Relaxed surfaces of Sb3Pb2BrO9 (P-3)

Miller indices refer to the conventional cell with roughly a = 5.3 Å, c = 20.6 Å. A slab's termination, or an adsorbate's site, needn't be the most stable one. Unless it was free, the lattice is the bulk crystal's, which may come from another functional.

A (0001) slab (2 Br, 18 O, 4 Pb and 6 Sb atoms), relaxed in r2SCAN+rVV10:
30
Lattice="5.2658 0 0 -2.6329 4.5603 0 0 0 33.0348" pbc="T T F"
Br 0 3.04 7.188
Pb 0 0 8.379
O 1.911 0.017 10.051
O 4.296 1.647 10.051
O 1.692 2.897 10.051
Sb 2.633 1.52 11.15
Sb 0 3.04 11.107
O 0.996 1.746 12.241
O -1.619 2.825 12.241
O 0.623 4.55 12.241
Pb 0 0 13.815
O 1.988 0.001 15.409
O 4.271 1.722 15.409
O 1.639 2.838 15.409
Sb 2.633 1.52 16.518
Sb 0 3.04 16.516
O 0.994 1.722 17.626
O -1.638 2.839 17.626
O 0.645 4.56 17.626
Pb 0 0 19.22
O 2.01 0.01 20.794
O 4.252 1.736 20.794
O 1.637 2.815 20.794
Sb 2.633 1.52 21.927
Sb 0 3.04 21.885
O 0.941 1.663 22.984
O -1.663 2.914 22.984
O 0.722 4.544 22.984
Pb 0 0 24.656
Br 2.633 1.52 25.847
